Relaxed structures from a DFT study of Co on W's site at the 1/2⟨111⟩ edge dislocation in W (Im-3m)

They can include metastable forms and reference structures, such as a clean host or a free molecule. Learned potentials proposed many of the starting structures, and made any amorphous part.

The defect in the dipole's cell (CoW608, net moment 1.5 μB), relaxed in PBEsol with the first 428 atoms held:
609
Lattice="39.8148 0 0 0.4843 31.2347 -2.5757 0 0 7.7272" pbc="T T T"
W 0.711 15.689 -1.291
W 3.355 15.82 -1.294
W 16.659 15.759 -1.286
W 6.01 15.929 -1.294
W 14.012 15.882 -1.284
W 8.679 15.984 -1.291
W 11.351 15.967 -1.287
W 0.592 20.234 -1.29
W 3.272 20.339 -1.292
W 16.762 20.297 -1.286
W 5.967 20.417 -1.292
W 11.377 20.444 -1.288
W 14.076 20.389 -1.286
W 8.672 20.455 -1.29
W 0.388 24.712 -1.285
W 3.152 24.807 -1.289
W 16.925 24.777 -1.291
W 5.909 24.88 -1.291
W 8.663 24.918 -1.29
W 11.415 24.911 -1.289
W 14.168 24.861 -1.289
W 22.781 28.905 -1.29
W 19.92 29.047 -1.291
W 37.164 28.962 -1.287
W 40.011 29.091 -1.287
W 3.028 29.21 -1.289
W 17.08 29.177 -1.29
W 5.849 29.31 -1.29
W 14.257 29.289 -1.29
W 8.653 29.368 -1.291
W 11.45 29.361 -1.29
W 5.374 9.097 -0.057
W 7.901 9.272 -0.063
W 0.574 0.068 -0.001
W 17.627 0.074 -0.002
W 3.426 0.197 -0.001
W 14.772 0.211 -0.003
W 6.273 0.311 -0.003
W 11.928 0.324 0
W 9.102 0.365 -0.002
W 26.237 4.12 -0.001
W 29.012 4.095 0
W 31.789 4.123 0.001
W 23.455 4.192 0
W 34.573 4.195 0
W 20.657 4.295 0.002
W 37.372 4.295 -0.003
W 0.37 4.408 -0.006
W 17.84 4.415 0.005
W 3.21 4.536 -0.01
W 14.991 4.553 0.006
W 6.105 4.687 -0.01
W 12.079 4.715 -0.001
W 9.093 4.819 0
W 23.569 8.638 -0.002
W 26.292 8.576 -0.002
W 29.019 8.553 -0.001
W 31.748 8.574 0.001
W 34.474 8.634 0.002
W 20.855 8.729 0.001
W 37.193 8.722 -0.002
W 18.154 8.838 0.008
W 39.901 8.827 -0.008
W 2.76 8.949 -0.023
W 15.489 8.968 0.026
W 10.375 9.293 0.041
W 18.364 13.384 -0.001
W 39.701 13.363 0
W 2.523 13.502 -0.004
W 15.731 13.528 0.002
W 5.157 13.643 -0.005
W 7.801 13.742 -0.004
W 13.098 13.666 0.002
W 10.452 13.753 0
W 2.43 18.047 -0.005
W 5.097 18.148 -0.005
W 15.82 18.071 0.002
W 7.779 18.21 -0.003
W 10.468 18.217 0
W 13.151 18.166 0.002
W 2.308 22.552 -0.002
W 5.031 22.632 -0.004
W 15.933 22.578 -0.001
W 7.758 22.681 -0.003
W 10.486 22.687 -0.001
W 13.212 22.651 0
W 18.875 26.91 -0.005
W 39.164 26.873 0.003
W 2.158 26.983 0
W 16.072 27.02 -0.002
W 4.952 27.076 -0.002
W 7.733 27.134 -0.003
W 10.508 27.145 -0.002
W 13.285 27.104 -0.001
W 27.611 30.897 -0.001
W 30.434 30.887 0.001
W 24.773 30.992 0
W 33.269 30.965 0
W 21.919 31.124 0
W 36.119 31.087 -0.002
W 38.972 31.217 -0.001
W 12.895 9.13 0.063
W 7.845 6.914 1.249
W 25.276 1.925 1.288
W 28.078 1.872 1.288
W 30.875 1.887 1.288
W 22.458 2.027 1.288
W 33.685 1.962 1.288
W 36.509 2.071 1.286
W 19.623 2.152 1.289
W 39.346 2.193 1.285
W 2.385 2.325 1.284
W 16.77 2.29 1.288
W 13.895 2.44 1.286
W 5.261 2.468 1.286
W 8.141 2.579 1.282
W 11.014 2.568 1.288
W 28.098 6.325 1.287
W 30.85 6.332 1.288
W 22.591 6.436 1.289
W 25.346 6.362 1.287
W 33.605 6.383 1.288
W 19.829 6.534 1.292
W 36.365 6.465 1.286
W 17.058 6.646 1.3
W 39.13 6.564 1.281
W 2.091 6.674 1.271
W 4.908 6.789 1.259
W 14.248 6.765 1.31
W 11.331 6.902 1.325
W 36.219 10.936 1.29
W 20.054 11.022 1.287
W 38.894 11.047 1.287
W 17.401 11.149 1.293
W 1.731 11.175 1.279
W 4.355 11.326 1.27
W 14.775 11.3 1.302
W 6.958 11.479 1.267
W 9.565 11.543 1.288
W 12.173 11.461 1.306
W 1.592 15.734 1.284
W 17.539 15.714 1.289
W 14.896 15.844 1.292
W 4.239 15.86 1.281
W 12.24 15.945 1.29
W 6.899 15.955 1.283
W 9.57 15.986 1.287
W 1.483 20.271 1.284
W 17.653 20.261 1.288
W 4.169 20.369 1.283
W 6.868 20.435 1.285
W 12.278 20.431 1.289
W 14.973 20.361 1.29
W 9.574 20.457 1.287
W 1.309 24.746 1.289
W 17.845 24.745 1.283
W 4.072 24.835 1.286
W 15.086 24.836 1.286
W 6.828 24.898 1.285
W 9.58 24.921 1.286
W 12.332 24.899 1.287
W 35.253 28.87 1.289
W 20.871 29.001 1.285
W 38.115 29.006 1.289
W 1.141 29.131 1.288
W 18.025 29.135 1.285
W 3.97 29.246 1.286
W 6.786 29.336 1.285
W 12.383 29.343 1.285
W 15.196 29.255 1.286
W 9.586 29.374 1.285
W 3.644 8.994 2.544
W 6.228 9.16 2.504
W 8.746 9.3 2.54
W 18.579 0.028 2.575
W 1.525 0.112 2.575
W 4.377 0.238 2.574
W 15.724 0.166 2.573
W 7.218 0.338 2.571
W 12.874 0.291 2.574
W 10.042 0.362 2.574
W 27.163 4.106 2.575
W 29.937 4.099 2.576
W 32.716 4.143 2.576
W 24.384 4.164 2.575
W 35.505 4.226 2.575
W 21.591 4.258 2.577
W 38.308 4.331 2.572
W 1.313 4.449 2.568
W 18.781 4.373 2.579
W 15.946 4.505 2.583
W 4.167 4.583 2.566
W 7.089 4.737 2.574
W 13.058 4.661 2.581
W 10.076 4.81 2.566
W 24.476 8.614 2.573
W 27.2 8.563 2.574
W 29.928 8.555 2.576
W 32.656 8.59 2.577
W 21.758 8.696 2.575
W 35.381 8.661 2.577
W 19.052 8.8 2.581
W 38.098 8.755 2.572
W 0.982 8.865 2.564
W 16.375 8.921 2.593
W 13.754 9.07 2.625
W 11.222 9.255 2.642
W 19.244 13.339 2.574
W 37.936 13.276 2.577
W 0.766 13.408 2.574
W 16.608 13.479 2.577
W 3.401 13.55 2.571
W 13.976 13.623 2.578
W 6.037 13.683 2.571
W 11.336 13.732 2.577
W 8.685 13.758 2.573
W 0.66 17.966 2.572
W 16.705 18.033 2.577
W 3.317 18.084 2.57
W 14.043 18.138 2.578
W 5.99 18.174 2.571
W 8.675 18.219 2.573
W 11.364 18.205 2.576
W 0.498 22.487 2.577
W 16.838 22.548 2.574
W 3.215 22.581 2.572
W 14.12 22.63 2.576
W 5.939 22.653 2.572
W 8.667 22.688 2.573
W 11.395 22.68 2.575
W 37.282 26.793 2.581
W 19.814 26.871 2.57
W 40.102 26.911 2.577
W 3.09 27.016 2.574
W 17.005 26.986 2.572
W 5.88 27.1 2.573
W 8.658 27.144 2.573
W 11.433 27.137 2.574
W 14.212 27.08 2.574
W 28.553 30.881 2.576
W 31.377 30.904 2.578
W 25.72 30.953 2.575
W 34.218 31.004 2.575
W 22.871 31.078 2.576
W 37.07 31.13 2.574
W 20.015 31.216 2.575
W 3.022 6.712 3.841
W 5.87 6.835 3.829
W 5.223 11.382 3.842
W 7.826 11.514 3.846
W 26.212 1.9 3.864
W 29.01 1.869 3.864
W 31.81 1.906 3.864
W 23.399 1.989 3.863
W 34.625 1.996 3.863
W 20.57 2.109 3.864
W 37.454 2.111 3.861
W 0.48 2.236 3.86
W 17.724 2.243 3.864
W 3.342 2.372 3.86
W 14.856 2.39 3.862
W 6.223 2.512 3.862
W 11.973 2.532 3.86
W 9.099 2.584 3.859
W 26.263 6.345 3.862
W 29.015 6.322 3.863
W 31.768 6.345 3.864
W 23.51 6.408 3.863
W 34.524 6.407 3.863
W 20.75 6.499 3.866
W 37.286 6.497 3.86
W 0.238 6.599 3.854
W 17.984 6.607 3.872
W 15.193 6.724 3.884
W 8.96 6.919 3.85
W 12.319 6.864 3.899
W 20.943 10.983 3.861
W 37.113 10.971 3.865
W 18.283 11.105 3.866
W 39.78 11.088 3.86
W 2.609 11.222 3.852
W 15.648 11.246 3.874
W 13.041 11.413 3.883
W 10.437 11.53 3.874
W 39.646 15.643 3.862
W 18.419 15.668 3.863
W 2.473 15.778 3.858
W 15.778 15.802 3.867
W 5.124 15.897 3.857
W 13.127 15.916 3.867
W 7.788 15.974 3.86
W 10.46 15.981 3.864
W 2.377 20.306 3.859
W 15.868 20.331 3.865
W 5.068 20.395 3.859
W 7.77 20.447 3.861
W 13.178 20.412 3.865
W 10.476 20.453 3.863
W 18.767 24.71 3.857
W 39.28 24.678 3.868
W 2.231 24.778 3.863
W 16.005 24.808 3.861
W 4.99 24.859 3.861
W 7.746 24.911 3.861
W 10.498 24.919 3.862
W 13.25 24.882 3.862
W 36.209 28.917 3.865
W 21.824 28.954 3.861
W 39.063 29.049 3.864
W 18.971 29.092 3.86
W 2.086 29.171 3.863
W 16.137 29.217 3.861
W 4.91 29.28 3.861
W 13.319 29.319 3.861
W 7.72 29.356 3.861
W 10.518 29.371 3.861
W 16.676 0.12 5.149
W 5.325 0.277 5.149
W 13.822 0.253 5.149
W 8.161 0.356 5.148
W 36.438 4.259 5.149
W 39.246 4.369 5.146
W 2.259 4.491 5.142
W 5.133 4.634 5.141
W 11.078 4.768 5.137
W 25.384 8.593 5.149
W 39.001 8.79 5.146
W 1.873 8.905 5.135
W 4.513 9.043 5.108
W 7.064 9.223 5.073
W 1.645 13.455 5.149
W 4.278 13.598 5.146
W 6.918 13.717 5.147
W 1.544 18.008 5.147
W 4.206 18.118 5.146
W 6.884 18.195 5.147
W 17.742 22.515 5.148
W 4.122 22.608 5.147
W 6.848 22.669 5.148
W 20.755 26.829 5.144
W 17.939 26.949 5.147
W 6.806 27.119 5.148
W 9.583 27.148 5.149
W 15.141 27.052 5.149
W 39.438 0.025 5.15
W 2.475 0.155 5.151
W 10.984 0.347 5.151
W 25.311 4.14 5.151
W 28.088 4.098 5.151
W 30.863 4.108 5.152
W 22.524 4.224 5.152
W 33.644 4.167 5.151
W 19.72 4.334 5.154
W 16.896 4.459 5.158
W 14.028 4.606 5.156
W 8.095 4.783 5.159
W 28.11 8.556 5.15
W 30.838 8.562 5.152
W 33.565 8.611 5.153
W 22.663 8.666 5.15
W 36.287 8.69 5.151
W 19.952 8.763 5.154
W 17.263 8.878 5.163
W 14.616 9.017 5.187
W 12.057 9.2 5.225
W 9.556 9.3 5.156
W 38.819 13.319 5.152
W 17.486 13.431 5.151
W 14.854 13.577 5.154
W 12.218 13.703 5.154
W 9.568 13.762 5.15
W 17.589 17.992 5.153
W 14.932 18.106 5.154
W 9.572 18.221 5.15
W 12.259 18.189 5.153
W 1.403 22.52 5.151
W 15.027 22.606 5.151
W 9.577 22.69 5.15
W 12.304 22.668 5.151
W 38.225 26.834 5.155
W 1.223 26.947 5.152
W 4.022 27.047 5.15
W 12.358 27.123 5.15
W 26.667 30.92 5.15
W 29.493 30.878 5.151
W 32.322 30.931 5.152
W 23.822 31.034 5.152
W 35.168 31.045 5.15
W 20.968 31.17 5.151
W 38.021 31.173 5.15
W 27.145 1.883 6.44
W 29.943 1.875 6.44
W 32.746 1.932 6.439
W 24.338 1.955 6.439
W 35.567 2.032 6.438
W 21.515 2.067 6.44
W 18.675 2.197 6.44
W 38.399 2.151 6.436
W 1.431 2.28 6.436
W 15.814 2.339 6.439
W 4.301 2.42 6.437
W 12.933 2.49 6.436
W 7.182 2.55 6.436
W 10.057 2.582 6.439
W 27.181 6.332 6.438
W 29.933 6.325 6.439
W 24.428 6.383 6.439
W 32.686 6.362 6.44
W 35.444 6.435 6.438
W 21.671 6.467 6.441
W 38.208 6.53 6.435
W 1.163 6.636 6.426
W 18.907 6.569 6.446
W 3.961 6.749 6.413
W 6.849 6.882 6.393
W 21.835 10.947 6.436
W 38.005 11.008 6.439
W 0.849 11.131 6.433
W 19.167 11.063 6.44
W 16.523 11.196 6.447
W 3.483 11.273 6.424
W 6.089 11.435 6.417
W 8.694 11.537 6.429
W 16.128 6.685 6.456
W 13.293 6.811 6.466
W 10.273 6.922 6.451
W 13.906 11.357 6.457
W 11.304 11.501 6.455
W 19.3 15.623 -1.289
W 27.313 19.74 -1.339
W 29.898 19.709 -1.288
W 32.496 19.804 -1.262
W 24.702 19.889 -1.309
W 22.082 20.05 -1.3
W 35.106 19.97 -1.274
W 37.744 20.111 -1.283
W 19.434 20.182 -1.291
W 28.311 24.303 -1.309
W 25.303 24.43 -1.315
W 34.63 24.492 -1.264
W 22.47 24.559 -1.307
W 37.43 24.605 -1.277
W 19.69 24.673 -1.297
W 28.538 28.657 -1.29
W 31.41 28.688 -1.287
W 25.663 28.753 -1.287
W 34.291 28.819 -1.287
W 31.729 24.351 -1.248
W 26.551 22.041 -0.083
W 29.024 13.025 -0.001
W 23.666 13.141 -0.004
W 26.339 13.06 -0.004
W 31.711 13.052 0.003
W 34.388 13.127 0.002
W 37.051 13.236 0.002
W 21.009 13.254 -0.003
W 26.387 17.548 -0.005
W 29.029 17.488 0
W 31.672 17.531 0.005
W 34.312 17.646 0.006
W 23.75 17.671 -0.007
W 21.116 17.816 -0.003
W 36.947 17.789 0.002
W 18.474 17.95 0.001
W 39.591 17.923 -0.002
W 29.045 21.929 -0.01
W 23.989 22.228 -0.041
W 34.078 22.198 0.045
W 36.719 22.336 0.016
W 21.34 22.366 -0.015
W 18.647 22.48 -0.005
W 39.409 22.451 0.004
W 27.518 26.471 0.01
W 30.491 26.45 -0.01
W 24.571 26.636 -0.005
W 33.455 26.602 0.006
W 21.701 26.784 -0.008
W 36.334 26.75 0.007
W 31.529 22.012 0.085
W 25.419 10.834 1.284
W 28.12 10.793 1.286
W 30.826 10.797 1.288
W 33.527 10.85 1.291
W 22.729 10.915 1.284
W 25.476 15.338 1.285
W 28.137 15.269 1.286
W 30.808 15.27 1.289
W 22.822 15.446 1.281
W 33.469 15.351 1.294
W 36.121 15.466 1.292
W 20.18 15.578 1.285
W 38.764 15.599 1.288
W 28.169 19.72 1.286
W 30.754 19.723 1.337
W 25.571 19.831 1.262
W 33.365 19.859 1.31
W 22.959 19.999 1.275
W 35.982 20.02 1.301
W 20.318 20.14 1.283
W 38.627 20.154 1.29
W 29.604 24.306 1.301
W 26.286 24.376 1.254
W 32.72 24.401 1.319
W 23.405 24.519 1.265
W 35.569 24.53 1.308
W 20.614 24.636 1.277
W 38.356 24.642 1.296
W 26.623 28.71 1.289
W 29.496 28.655 1.29
W 32.369 28.727 1.287
W 23.74 28.853 1.287
W 27.382 21.974 2.506
W 24.853 22.178 2.521
W 27.233 13.042 2.573
W 29.92 13.029 2.577
W 24.556 13.11 2.571
W 32.606 13.071 2.578
W 21.892 13.214 2.572
W 35.278 13.16 2.579
W 27.281 17.537 2.584
W 29.909 17.493 2.581
W 24.63 17.626 2.57
W 32.551 17.566 2.586
W 35.19 17.694 2.581
W 21.995 17.768 2.572
W 37.828 17.834 2.577
W 19.357 17.906 2.576
W 29.852 21.905 2.631
W 34.945 22.246 2.609
W 22.228 22.322 2.556
W 19.548 22.443 2.568
W 37.611 22.377 2.587
W 28.517 26.427 2.584
W 31.5 26.497 2.574
W 25.539 26.58 2.569
W 22.651 26.738 2.567
W 34.424 26.657 2.583
W 32.356 22.076 2.652
W 26.458 19.785 3.836
W 23.839 19.948 3.845
W 27.269 24.329 3.833
W 24.35 24.477 3.839
W 21.54 24.597 3.85
W 26.318 10.816 3.86
W 29.022 10.788 3.863
W 31.727 10.811 3.865
W 23.624 10.883 3.86
W 34.426 10.875 3.866
W 26.361 15.305 3.858
W 29.027 15.265 3.863
W 31.694 15.293 3.868
W 23.705 15.405 3.858
W 34.354 15.386 3.869
W 21.06 15.533 3.86
W 37.002 15.51 3.866
Co 29.033 19.627 3.86
W 31.608 19.762 3.89
W 34.227 19.917 3.883
W 21.205 20.096 3.856
W 36.857 20.067 3.871
W 18.546 20.222 3.862
W 39.515 20.194 3.864
W 30.734 24.312 3.884
W 33.681 24.449 3.89
W 36.502 24.567 3.878
W 27.581 28.673 3.862
W 30.452 28.66 3.868
W 24.701 28.803 3.863
W 33.331 28.772 3.864
W 28.129 13.032 5.149
W 25.446 13.081 5.147
W 22.778 13.176 5.147
W 20.126 13.296 5.149
W 28.149 17.5 5.146
W 30.778 17.523 5.143
W 25.51 17.587 5.14
W 22.873 17.721 5.145
W 20.236 17.861 5.15
W 28.227 21.913 5.083
W 25.72 22.112 5.082
W 23.117 22.276 5.122
W 20.446 22.405 5.141
W 29.499 26.414 5.148
W 26.515 26.525 5.149
W 23.606 26.69 5.144
W 30.816 13.036 5.153
W 33.497 13.098 5.155
W 36.165 13.197 5.154
W 33.432 17.603 5.156
W 36.069 17.741 5.155
W 38.707 17.879 5.151
W 30.693 21.948 5.212
W 33.216 22.147 5.213
W 35.831 22.292 5.173
W 38.508 22.414 5.158
W 32.482 26.549 5.157
W 35.382 26.705 5.159
W 27.218 10.801 6.437
W 29.923 10.792 6.44
W 32.628 10.827 6.441
W 24.521 10.858 6.435
W 35.323 10.905 6.442
W 27.246 15.279 6.437
W 29.917 15.265 6.441
W 32.58 15.323 6.441
W 24.589 15.369 6.432
W 35.238 15.424 6.445
W 21.94 15.488 6.434
W 37.884 15.554 6.441
